Relaxed structures from a DFT study of these cases:
- MoO2Cl2 adsorbed on a full inhibitor layer of (dimethylamino)trimethylsilane (bound by SiMe3(NMe2) + H* → SiC3H9* + C2H7N; 3.4 per nm²) on Si(100)-(2×1), with one OH and one H on each dimer, and every OH on the same side of the row
- the reaction O-[C3H9Si]* + MoO2Cl2 → O-MoOCl2(O[C3H9Si])* at a full inhibitor layer of (dimethylamino)trimethylsilane (bound by SiMe3(NMe2) + H* → SiC3H9* + C2H7N; 3.4 per nm²) on Si(100)-(2×1), with one OH and one H on each dimer, and every OH on the same side of the row
- MoO2Cl2 adsorbed on a full inhibitor layer of (dimethylamino)trimethylsilane (bound by SiMe3(NMe2) + H* → SiC3H9* + C2H7N; 3.4 per nm²), less one molecule per cell, on Si(100)-(2×1), with one OH and one H on each dimer, and every OH on the same side of the row
- the reaction O-H* + MoO2Cl2 → O-MoO2Cl* + HCl at a full inhibitor layer of (dimethylamino)trimethylsilane (bound by SiMe3(NMe2) + H* → SiC3H9* + C2H7N; 3.4 per nm²), less one molecule per cell, on Si(100)-(2×1), with one OH and one H on each dimer, and every OH on the same side of the row
- the reaction O-[C3H9Si]* + MoO2Cl2 → O-MoOCl2(O[C3H9Si])* at a full inhibitor layer of (dimethylamino)trimethylsilane (bound by SiMe3(NMe2) + H* → SiC3H9* + C2H7N; 3.4 per nm²), less one molecule per cell, on Si(100)-(2×1), with one OH and one H on each dimer, and every OH on the same side of the row

They can include metastable forms and reference structures, such as a clean host or a free molecule. Learned potentials proposed many of the starting structures, and made any amorphous part.

A slab (C12Cl2H56MoO6Si60), relaxed in r2SCAN+rVV10 with the first 32 atoms held:
137
Lattice="10.8715 0 0 0 10.8715 0 0 0 30" pbc="T T F"
H 0.806 0.806 6.005
H 6.239 0.804 6
H 1.912 1.912 6.005
H 7.35 1.914 6
H 3.524 3.524 6.005
H 8.957 3.522 6
H 4.63 4.63 6.005
H 10.068 4.632 6
H 0.804 6.239 6
H 6.242 6.242 6.005
H 7.348 7.348 6.005
H 1.914 7.35 6
H 3.522 8.957 6
H 8.959 8.959 6.005
H 4.632 10.068 6
H 10.066 10.066 6.005
Si 0 0 6.928
Si 5.436 0 6.928
Si 2.718 2.718 6.928
Si 8.154 2.718 6.928
Si 0 5.436 6.928
Si 5.436 5.436 6.928
Si 2.718 8.154 6.928
Si 8.154 8.154 6.928
Si 4.077 1.359 8.287
Si 9.513 1.359 8.287
Si 1.359 4.077 8.287
Si 6.795 4.077 8.287
Si 4.077 6.795 8.287
Si 9.513 6.795 8.287
Si 1.359 9.513 8.287
Si 6.795 9.513 8.287
Si 8.128 0.025 9.637
Si 5.454 2.699 9.646
Si 10.852 2.738 9.635
Si 2.693 5.46 9.638
Si 0.02 8.132 9.645
Si 5.416 8.174 9.635
Si 8.177 5.413 9.655
Si 2.742 10.849 9.655
Si 1.354 1.37 10.927
Si 4.067 4.083 10.921
Si 6.787 6.803 10.927
Si 9.504 9.517 10.914
Si 6.795 1.356 11.075
Si 9.527 4.062 11.08
Si 1.361 6.79 11.076
Si 4.094 9.501 11.081
Si 10.861 0.003 12.233
Si 5.423 5.442 12.242
Si 8.144 8.17 12.244
Si 2.71 2.733 12.253
Si 8.171 2.693 12.472
Si 0.025 5.412 12.477
Si 2.74 8.129 12.47
Si 5.462 10.854 12.482
Si 4.016 1.416 13.689
Si 6.741 4.141 13.68
Si 9.447 6.847 13.673
Si 1.312 9.579 13.67
Si 9.572 1.259 13.758
Si 1.445 4.012 13.788
Si 4.139 6.706 13.769
Si 6.887 9.452 13.783
Si 2.208 0.511 14.887
Si 4.985 3.177 14.89
Si 7.639 5.95 14.881
Si 10.431 8.599 14.865
Si 0.506 2.181 14.955
Si 3.287 4.878 15.027
Si 5.954 7.631 14.961
Si 8.731 10.303 15.028
H 10.299 5.376 15.94
H 8.098 3.218 16.042
H 4.933 0.002 16.065
H 2.716 8.725 16.055
H 0.008 8.167 16.218
H 2.514 0.207 16.308
H 5.404 2.775 16.262
H 7.938 5.649 16.305
O 0.167 2.427 16.546
O 3.011 5.195 16.618
O 5.67 7.902 16.559
O 8.46 10.606 16.627
C 10.568 5.174 16.98
C 8.329 3.047 17.096
H 0.769 5.343 17.071
C 2.948 8.468 17.091
C 5.148 10.637 17.111
H 2.752 7.403 17.207
H 8.098 2.004 17.306
H 6.207 10.835 17.273
Si 10.104 3.443 17.459
Si 4.711 8.875 17.5
H 0.469 9.973 17.497
H 10.05 5.909 17.598
H 9.299 7.706 17.611
H 4.57 0.452 17.732
H 7.659 3.682 17.68
H 2.255 9.02 17.728
H 3.832 2.3 17.824
H 2.096 2.587 17.8
H 5.589 5.846 17.937
H 7.618 7.992 18.029
Si 8.966 10.085 18.123
H 5.781 4.107 18.175
Si 3.388 4.688 18.158
H 0.145 0.624 18.304
C 3.027 2.868 18.293
C 8.645 8.259 18.283
C 10.784 10.431 18.316
C 5.204 4.981 18.483
H 1.297 5.539 19.238
H 8.091 1.211 19.335
H 2.968 2.552 19.337
C 10.451 3.179 19.275
H 2.587 6.733 19.344
H 8.849 7.917 19.302
C 5.038 8.52 19.302
H 0.288 10.004 19.251
C 8.003 0.129 19.432
C 2.37 5.665 19.38
H 6.943 10.751 19.416
H 0.64 3.242 19.515
H 5.391 5.149 19.547
H 10.078 2.223 19.643
H 4.749 7.507 19.583
H 6.084 8.657 19.578
H 9.942 3.968 19.838
H 4.446 9.217 19.904
O 5.007 1.23 20.326
H 2.616 5.309 20.385
H 8.397 10.723 20.416
Cl 7.28 3.363 21.213
Mo 5.35 2.274 21.591
O 4.094 3.387 21.652
Cl 5.425 1.109 23.514

A slab (C12Cl2H56MoO6Si60), relaxed in r2SCAN+rVV10 with the first 32 atoms held:
137
Lattice="10.8715 0 0 0 10.8715 0 0 0 30" pbc="T T F"
H 0.806 0.806 6.005
H 6.239 0.804 6
H 1.912 1.912 6.005
H 7.35 1.914 6
H 3.524 3.524 6.005
H 8.957 3.522 6
H 4.63 4.63 6.005
H 10.068 4.632 6
H 0.804 6.239 6
H 6.242 6.242 6.005
H 7.348 7.348 6.005
H 1.914 7.35 6
H 3.522 8.957 6
H 8.959 8.959 6.005
H 4.632 10.068 6
H 10.066 10.066 6.005
Si 0 0 6.928
Si 5.436 0 6.928
Si 2.718 2.718 6.928
Si 8.154 2.718 6.928
Si 0 5.436 6.928
Si 5.436 5.436 6.928
Si 2.718 8.154 6.928
Si 8.154 8.154 6.928
Si 4.077 1.359 8.287
Si 9.513 1.359 8.287
Si 1.359 4.077 8.287
Si 6.795 4.077 8.287
Si 4.077 6.795 8.287
Si 9.513 6.795 8.287
Si 1.359 9.513 8.287
Si 6.795 9.513 8.287
Si 8.129 0.024 9.638
Si 5.455 2.699 9.647
Si 10.851 2.738 9.633
Si 2.694 5.461 9.638
Si 0.02 8.135 9.647
Si 5.416 8.173 9.635
Si 8.176 5.413 9.655
Si 2.742 10.847 9.655
Si 1.35 1.367 10.923
Si 4.071 4.085 10.921
Si 6.786 6.803 10.928
Si 9.505 9.52 10.921
Si 6.797 1.355 11.077
Si 9.526 4.062 11.079
Si 1.364 6.794 11.077
Si 4.092 9.496 11.08
Si 10.858 0.01 12.243
Si 2.709 2.729 12.239
Si 5.423 5.445 12.248
Si 8.146 8.166 12.245
Si 8.174 2.693 12.475
Si 0.025 5.416 12.471
Si 2.742 8.129 12.48
Si 5.46 10.848 12.476
Si 4.007 1.407 13.674
Si 6.745 4.141 13.68
Si 9.449 6.845 13.677
Si 1.31 9.583 13.677
Si 9.576 1.271 13.776
Si 1.447 4.013 13.767
Si 4.142 6.705 13.785
Si 6.885 9.447 13.778
Si 2.201 0.519 14.891
Si 4.985 3.16 14.868
Si 7.648 5.944 14.891
Si 10.427 8.603 14.869
Si 0.515 2.208 14.968
Si 3.278 4.864 15.024
Si 5.965 7.629 14.975
Si 8.721 10.306 15.024
H 2.727 8.715 16.043
H 4.892 0.016 16.087
H 8.13 3.292 16.108
H 5.424 2.709 16.218
H 10.328 5.489 16.154
H 10.869 8.16 16.22
H 2.512 0.21 16.311
H 7.958 5.641 16.313
O 0.224 2.511 16.556
O 2.958 5.152 16.614
O 5.692 7.917 16.572
O 8.419 10.609 16.617
C 8.373 3.032 17.142
C 2.957 8.445 17.077
C 5.131 10.639 17.125
C 10.55 5.225 17.192
H 2.769 7.376 17.176
H 8.177 1.967 17.253
H 6.193 10.836 17.263
H 5.834 4.49 17.41
H 0.737 5.43 17.351
Si 10.138 3.449 17.533
H 9.077 7.753 17.452
Si 4.711 8.872 17.502
H 0.432 9.758 17.63
H 3.836 2.284 17.655
H 2.256 8.982 17.717
H 4.565 0.448 17.763
H 7.688 3.585 17.788
H 9.965 5.887 17.833
H 0.167 0.58 18.008
H 2.148 2.559 18.049
Si 3.487 4.663 18.115
Si 8.932 10.113 18.119
C 5.315 4.97 18.241
H 5.589 6.024 18.22
C 3.168 2.841 18.311
H 7.581 8.009 18.328
C 8.634 8.286 18.295
C 10.757 10.436 18.285
H 5.7 4.531 19.166
H 9.119 7.914 19.203
H 3.366 2.519 19.338
C 10.5 3.055 19.323
H 2.64 6.7 19.293
C 5.014 8.54 19.317
H 0.222 10.249 19.31
C 7.987 0.179 19.43
H 8.127 1.259 19.365
C 2.572 5.621 19.432
H 6.916 10.852 19.399
H 1.514 5.359 19.485
H 10.284 2.018 19.582
H 0.663 3.259 19.601
H 4.8 7.511 19.609
H 6.034 8.776 19.623
H 9.861 3.69 19.942
H 4.347 9.187 19.897
O 8.058 5.492 19.979
H 3.024 5.385 20.4
H 8.352 10.731 20.411
Mo 7.526 5.803 21.54
O 5.879 5.483 21.571
Cl 7.903 7.962 22.054
Cl 8.597 4.417 22.952

A slab (C12Cl2H56MoO6Si60), relaxed in r2SCAN+rVV10 with the first 32 atoms held:
137
Lattice="10.8715 0 0 0 10.8715 0 0 0 30" pbc="T T F"
H 0.806 0.806 6.005
H 6.239 0.804 6
H 1.912 1.912 6.005
H 7.35 1.914 6
H 3.524 3.524 6.005
H 8.957 3.522 6
H 4.63 4.63 6.005
H 10.068 4.632 6
H 0.804 6.239 6
H 6.242 6.242 6.005
H 7.348 7.348 6.005
H 1.914 7.35 6
H 3.522 8.957 6
H 8.959 8.959 6.005
H 4.632 10.068 6
H 10.066 10.066 6.005
Si 0 0 6.928
Si 5.436 0 6.928
Si 2.718 2.718 6.928
Si 8.154 2.718 6.928
Si 0 5.436 6.928
Si 5.436 5.436 6.928
Si 2.718 8.154 6.928
Si 8.154 8.154 6.928
Si 4.077 1.359 8.287
Si 9.513 1.359 8.287
Si 1.359 4.077 8.287
Si 6.795 4.077 8.287
Si 4.077 6.795 8.287
Si 9.513 6.795 8.287
Si 1.359 9.513 8.287
Si 6.795 9.513 8.287
Si 8.129 0.024 9.639
Si 5.455 2.699 9.648
Si 10.851 2.738 9.635
Si 2.694 5.461 9.639
Si 0.02 8.135 9.648
Si 5.416 8.173 9.636
Si 8.176 5.413 9.656
Si 2.741 10.848 9.656
Si 1.35 1.367 10.926
Si 4.071 4.085 10.923
Si 6.786 6.802 10.93
Si 9.505 9.52 10.923
Si 6.796 1.355 11.078
Si 9.526 4.062 11.081
Si 1.364 6.794 11.078
Si 4.092 9.496 11.082
Si 10.858 0.011 12.247
Si 2.709 2.73 12.243
Si 8.146 8.166 12.248
Si 5.423 5.444 12.252
Si 8.173 2.693 12.477
Si 0.025 5.417 12.474
Si 2.741 8.13 12.482
Si 5.459 10.848 12.479
Si 4.007 1.407 13.679
Si 6.744 4.139 13.685
Si 9.45 6.845 13.682
Si 1.309 9.583 13.681
Si 9.574 1.272 13.78
Si 1.446 4.014 13.772
Si 4.142 6.705 13.788
Si 6.884 9.447 13.781
Si 2.199 0.52 14.895
Si 4.983 3.162 14.876
Si 7.648 5.943 14.895
Si 10.425 8.605 14.875
Si 0.513 2.209 14.971
Si 3.278 4.865 15.027
Si 5.966 7.629 14.977
Si 8.718 10.308 15.028
H 2.735 8.712 16.02
H 4.913 -0.001 16.058
H 8.121 3.302 16.137
H 10.328 5.474 16.141
H 5.415 2.719 16.23
H 10.865 8.166 16.228
H 2.507 0.215 16.316
H 7.953 5.641 16.317
O 0.228 2.507 16.563
O 2.963 5.153 16.619
O 5.695 7.915 16.576
O 8.415 10.613 16.621
C 2.955 8.447 17.057
C 5.122 10.64 17.106
C 8.377 3.036 17.166
C 10.551 5.225 17.182
H 2.764 7.379 17.16
H 8.181 1.97 17.275
H 0.735 5.441 17.34
H 6.176 10.857 17.276
H 9.054 7.751 17.443
Si 10.147 3.449 17.542
H 5.837 4.48 17.474
Si 4.706 8.875 17.493
H 4.523 0.448 17.714
H 2.25 8.989 17.688
H 0.429 9.739 17.666
H 3.944 2.303 17.795
H 7.703 3.586 17.824
H 9.958 5.889 17.813
H 0.162 0.57 18.008
H 2.21 2.536 17.985
Si 3.481 4.682 18.128
Si 8.923 10.11 18.123
H 5.588 6.048 18.213
C 3.186 2.857 18.35
C 5.307 4.998 18.275
H 7.566 8.011 18.329
C 8.62 8.283 18.291
C 10.747 10.432 18.301
H 5.679 4.592 19.22
H 9.11 7.905 19.192
C 10.527 3.061 19.327
H 2.585 6.723 19.271
C 4.993 8.553 19.313
H 0.2 10.266 19.333
H 6.9 0.002 19.381
C 7.976 0.176 19.431
H 8.139 1.253 19.38
H 3.273 2.574 19.403
C 2.536 5.644 19.421
H 1.483 5.362 19.463
H 10.279 2.034 19.596
H 0.705 3.222 19.577
H 4.764 7.527 19.604
H 6.013 8.778 19.628
H 4.326 9.208 19.884
H 9.93 3.722 19.961
O 8.089 5.513 20.081
H 2.972 5.428 20.401
H 8.318 10.711 20.414
Mo 7.711 5.899 21.67
Cl 8.118 8.08 22.04
Cl 5.566 5.368 22.092
O 8.716 4.973 22.639

A slab (C12H56O4Si60), relaxed in r2SCAN+rVV10 with the first 32 atoms held:
132
Lattice="10.8715 0 0 0 10.8715 0 0 0 27.5" pbc="T T F"
H 0.806 0.806 6.005
H 6.239 0.804 6
H 1.912 1.912 6.005
H 7.35 1.914 6
H 3.524 3.524 6.005
H 8.957 3.522 6
H 4.63 4.63 6.005
H 10.068 4.632 6
H 0.804 6.239 6
H 6.242 6.242 6.005
H 7.348 7.348 6.005
H 1.914 7.35 6
H 3.522 8.957 6
H 8.959 8.959 6.005
H 4.632 10.068 6
H 10.066 10.066 6.005
Si 0 0 6.928
Si 5.436 0 6.928
Si 2.718 2.718 6.928
Si 8.154 2.718 6.928
Si 0 5.436 6.928
Si 5.436 5.436 6.928
Si 2.718 8.154 6.928
Si 8.154 8.154 6.928
Si 4.077 1.359 8.287
Si 9.513 1.359 8.287
Si 1.359 4.077 8.287
Si 6.795 4.077 8.287
Si 4.077 6.795 8.287
Si 9.513 6.795 8.287
Si 1.359 9.513 8.287
Si 6.795 9.513 8.287
Si 8.129 0.025 9.637
Si 5.455 2.698 9.646
Si 10.852 2.738 9.634
Si 2.693 5.46 9.637
Si 0.02 8.134 9.646
Si 5.416 8.174 9.634
Si 8.177 5.412 9.656
Si 2.741 10.848 9.656
Si 1.351 1.367 10.927
Si 4.069 4.084 10.918
Si 6.786 6.803 10.927
Si 9.505 9.52 10.918
Si 6.798 1.356 11.076
Si 9.528 4.061 11.08
Si 1.362 6.792 11.076
Si 4.092 9.497 11.08
Si 10.857 0.007 12.243
Si 2.711 2.732 12.242
Si 5.421 5.444 12.243
Si 8.146 8.168 12.242
Si 8.175 2.692 12.475
Si 0.025 5.415 12.475
Si 2.739 8.128 12.475
Si 5.461 10.851 12.474
Si 4.012 1.41 13.676
Si 6.743 4.142 13.676
Si 9.447 6.846 13.676
Si 1.308 9.578 13.676
Si 9.575 1.267 13.776
Si 1.451 4.014 13.776
Si 4.138 6.703 13.777
Si 6.886 9.451 13.776
Si 2.206 0.512 14.884
Si 4.989 3.165 14.873
Si 7.641 5.949 14.884
Si 10.424 8.601 14.873
Si 0.521 2.196 14.958
Si 3.287 4.865 15.028
Si 5.956 7.633 14.958
Si 8.722 10.302 15.028
H 8.15 3.275 16.021
H 10.321 5.441 16.027
H 2.709 8.716 16.041
H 4.878 0.012 16.051
H 5.421 2.732 16.23
H 10.858 8.167 16.23
H 2.508 0.21 16.308
H 7.943 5.648 16.307
O 0.237 2.482 16.553
O 2.993 5.158 16.623
O 5.673 7.918 16.554
O 8.427 10.595 16.622
C 8.378 3.024 17.06
C 10.565 5.211 17.067
C 2.944 8.457 17.076
C 5.129 10.644 17.087
H 8.19 1.958 17.18
H 0.759 5.401 17.194
H 2.757 7.389 17.188
H 6.195 10.834 17.208
Si 10.134 3.454 17.476
Si 4.702 8.884 17.486
H 4.578 0.466 17.725
H 3.836 2.306 17.714
H 7.677 3.575 17.689
H 5.841 4.302 17.728
H 10.009 5.91 17.694
H 9.293 7.749 17.727
H 2.245 9 17.715
H 0.411 9.775 17.693
H 0.14 0.596 18.071
H 2.135 2.571 18.057
Si 3.463 4.684 18.147
H 5.579 6.008 18.052
H 7.587 8.008 18.054
Si 8.904 10.127 18.146
C 3.144 2.862 18.348
C 10.726 10.451 18.343
C 5.285 5.002 18.352
C 8.592 8.304 18.352
H 8.063 1.304 19.309
C 10.45 3.132 19.288
H 1.413 5.481 19.335
H 2.65 6.732 19.33
C 5.027 8.55 19.294
H 6.859 0.021 19.36
C 7.929 0.226 19.408
H 3.313 2.546 19.381
H 5.597 4.844 19.388
C 2.486 5.657 19.407
H 8.754 7.993 19.388
H 0.177 10.263 19.371
H 10.212 2.109 19.582
H 0.61 3.331 19.578
H 4.796 7.524 19.58
H 6.059 8.752 19.58
H 9.809 3.799 19.873
H 4.386 9.21 19.888
H 2.804 5.347 20.407
H 8.273 10.813 20.407

A slab (C12H56O4Si60), relaxed in r2SCAN+rVV10 with the first 32 atoms held:
132
Lattice="10.8715 0 0 0 10.8715 0 0 0 27.5" pbc="T T F"
H 0.806 0.806 6.005
H 6.239 0.804 6
H 1.912 1.912 6.005
H 7.35 1.914 6
H 3.524 3.524 6.005
H 8.957 3.522 6
H 4.63 4.63 6.005
H 10.068 4.632 6
H 0.804 6.239 6
H 6.242 6.242 6.005
H 7.348 7.348 6.005
H 1.914 7.35 6
H 3.522 8.957 6
H 8.959 8.959 6.005
H 4.632 10.068 6
H 10.066 10.066 6.005
Si 0 0 6.928
Si 5.436 0 6.928
Si 2.718 2.718 6.928
Si 8.154 2.718 6.928
Si 0 5.436 6.928
Si 5.436 5.436 6.928
Si 2.718 8.154 6.928
Si 8.154 8.154 6.928
Si 4.077 1.359 8.287
Si 9.513 1.359 8.287
Si 1.359 4.077 8.287
Si 6.795 4.077 8.287
Si 4.077 6.795 8.287
Si 9.513 6.795 8.287
Si 1.359 9.513 8.287
Si 6.795 9.513 8.287
Si 8.129 0.025 9.637
Si 5.456 2.698 9.646
Si 10.852 2.738 9.635
Si 2.693 5.46 9.637
Si 0.02 8.134 9.646
Si 5.416 8.173 9.635
Si 8.177 5.412 9.655
Si 2.741 10.848 9.655
Si 1.351 1.367 10.927
Si 4.07 4.084 10.918
Si 6.787 6.803 10.927
Si 9.505 9.52 10.918
Si 6.797 1.356 11.076
Si 9.528 4.062 11.08
Si 1.361 6.792 11.076
Si 4.093 9.497 11.08
Si 10.858 0.007 12.242
Si 2.71 2.733 12.243
Si 5.422 5.443 12.242
Si 8.146 8.168 12.243
Si 8.175 2.692 12.474
Si 0.026 5.415 12.475
Si 2.739 8.128 12.474
Si 5.461 10.851 12.475
Si 4.011 1.411 13.676
Si 6.743 4.142 13.676
Si 9.447 6.846 13.676
Si 1.308 9.577 13.676
Si 9.575 1.267 13.775
Si 1.451 4.015 13.777
Si 4.139 6.703 13.775
Si 6.887 9.451 13.777
Si 2.204 0.513 14.884
Si 4.988 3.166 14.873
Si 7.64 5.948 14.884
Si 10.424 8.601 14.873
Si 0.522 2.196 14.957
Si 3.289 4.867 15.028
Si 5.957 7.632 14.957
Si 8.725 10.303 15.028
H 4.868 0 16.01
H 8.145 3.264 16.032
H 10.306 5.437 16.01
H 2.707 8.701 16.038
H 5.419 2.735 16.232
H 10.855 8.171 16.232
H 2.504 0.211 16.308
H 7.939 5.647 16.308
O 0.236 2.479 16.554
O 3 5.162 16.623
O 5.671 7.915 16.554
O 8.436 10.597 16.623
C 10.57 5.21 17.046
C 5.135 10.646 17.045
C 8.38 3.023 17.072
H 0.768 5.389 17.149
C 2.945 8.46 17.077
H 6.205 10.825 17.145
H 8.194 1.957 17.202
H 2.758 7.395 17.208
Si 10.138 3.458 17.474
Si 4.704 8.894 17.475
H 4.603 0.485 17.681
H 3.809 2.308 17.699
H 7.682 3.577 17.701
H 5.845 4.29 17.738
H 10.036 5.92 17.681
H 9.253 7.745 17.706
H 2.249 9.015 17.709
H 0.41 9.724 17.745
H 0.148 0.564 18.039
H 5.583 6 18.042
H 2.117 2.586 18.073
Si 3.466 4.687 18.148
H 7.557 8.019 18.066
Si 8.901 10.124 18.148
C 3.133 2.867 18.348
C 8.571 8.303 18.349
C 5.289 4.998 18.354
C 10.724 10.435 18.356
H 6.854 0.145 19.278
C 10.465 3.154 19.286
H 1.42 5.583 19.279
C 5.035 8.591 19.287
C 7.933 0.239 19.404
H 8.177 1.301 19.377
H 3.317 2.543 19.377
H 5.601 4.851 19.392
C 2.499 5.674 19.406
H 2.746 6.736 19.381
H 8.747 7.981 19.379
H 0.162 10.294 19.396
H 10.316 2.113 19.575
H 0.601 3.442 19.586
H 4.88 7.551 19.577
H 6.046 8.872 19.582
H 9.764 3.761 19.868
H 4.341 9.203 19.871
H 2.746 5.303 20.405
H 8.181 10.743 20.404

A slab (C12Cl2H56MoO6Si60), relaxed in r2SCAN+rVV10 with the first 32 atoms held:
137
Lattice="10.8715 0 0 0 10.8715 0 0 0 30" pbc="T T F"
H 0.806 0.806 6.005
H 6.239 0.804 6
H 1.912 1.912 6.005
H 7.35 1.914 6
H 3.524 3.524 6.005
H 8.957 3.522 6
H 4.63 4.63 6.005
H 10.068 4.632 6
H 0.804 6.239 6
H 6.242 6.242 6.005
H 7.348 7.348 6.005
H 1.914 7.35 6
H 3.522 8.957 6
H 8.959 8.959 6.005
H 4.632 10.068 6
H 10.066 10.066 6.005
Si 0 0 6.928
Si 5.436 0 6.928
Si 2.718 2.718 6.928
Si 8.154 2.718 6.928
Si 0 5.436 6.928
Si 5.436 5.436 6.928
Si 2.718 8.154 6.928
Si 8.154 8.154 6.928
Si 4.077 1.359 8.287
Si 9.513 1.359 8.287
Si 1.359 4.077 8.287
Si 6.795 4.077 8.287
Si 4.077 6.795 8.287
Si 9.513 6.795 8.287
Si 1.359 9.513 8.287
Si 6.795 9.513 8.287
Si 8.13 0.024 9.632
Si 5.461 2.688 9.647
Si 10.855 2.733 9.632
Si 2.693 5.461 9.626
Si 5.412 8.179 9.635
Si 8.173 5.423 9.662
Si 0.014 8.134 9.65
Si 2.749 10.847 9.661
Si 1.354 1.363 10.928
Si 4.06 4.077 10.898
Si 6.781 6.824 10.938
Si 9.497 9.527 10.922
Si 6.795 1.331 11.082
Si 9.528 4.058 11.07
Si 1.374 6.794 11.067
Si 4.106 9.502 11.099
Si 2.717 2.73 12.239
Si 5.407 5.436 12.214
Si 0.001 10.862 12.243
Si 8.114 8.218 12.27
Si 0.042 5.408 12.448
Si 8.182 2.668 12.453
Si 2.743 8.134 12.479
Si 5.475 10.838 12.529
Si 6.717 4.104 13.615
Si 9.463 6.867 13.6
Si 4.009 1.416 13.686
Si 1.318 9.572 13.697
Si 9.589 1.25 13.759
Si 1.464 4.012 13.768
Si 4.134 6.687 13.764
Si 6.905 9.479 13.92
Si 7.686 5.891 14.752
Si 2.226 0.502 14.914
Si 4.981 3.175 14.884
Si 10.413 8.588 14.856
Si 0.503 2.209 14.952
Si 3.284 4.882 15.042
Si 5.989 7.536 14.953
Si 8.806 10.339 15.14
H 10.473 5.434 15.612
H 8.064 3.15 15.771
H 8.016 5.559 16.144
H 5.424 2.755 16.242
H 10.783 8.114 16.204
H 2.653 0.12 16.289
O 0.062 2.589 16.48
O 3.01 5.231 16.628
O 5.735 7.504 16.604
C 10.558 5.326 16.695
H 2.705 8.563 16.742
O 8.749 10.68 16.745
C 8.239 3.117 16.849
H 0.747 5.414 16.935
H 8.131 2.074 17.15
H 10.031 6.158 17.157
H 7.46 3.699 17.339
Si 9.956 3.671 17.278
H 3.54 2.119 17.395
H 1.224 9.212 17.45
H 1.823 2.471 17.615
C 2.043 8.522 17.613
H 0.833 0.305 17.655
H 5.663 4.875 17.718
H 1.636 7.51 17.66
C 2.818 2.679 17.99
H 9.568 8.09 17.997
Si 3.261 4.467 18.093
O 6.529 9.485 18.125
H 4.25 0.032 18.347
Si 9.347 10.56 18.308
Mo 6.042 7.916 18.414
C 0.157 0.477 18.49
Cl 7.712 6.324 18.505
C 5.059 4.529 18.557
H 0.132 1.542 18.666
H 5.426 3.534 18.822
C 9.647 8.794 18.822
O 4.284 7.766 18.885
H 2.883 2.292 19.009
H 7.61 1.333 19.098
C 10.14 3.642 19.136
H 1.287 5.659 19.134
Si 3.027 8.872 19.14
H 10.655 8.702 19.228
C 3.796 10.549 19.271
H 0.598 0.013 19.379
H 5.253 5.18 19.411
C 2.272 5.301 19.431
C 8.187 0.51 19.523
H 0.292 3.489 19.476
H 9.82 4.62 19.509
H 3.029 0.392 19.568
H 9.505 2.893 19.606
H 8.955 8.478 19.6
H 2.842 6.134 19.833
H 7.485 10.662 19.944
H 4.565 10.537 20.048
H 2.13 4.592 20.252
H 8.777 0.911 20.352
H 1.497 7.668 20.731
Cl 6.45 8.09 20.769
C 2.198 8.501 20.764
H 1.655 9.388 21.102
H 2.959 8.281 21.517
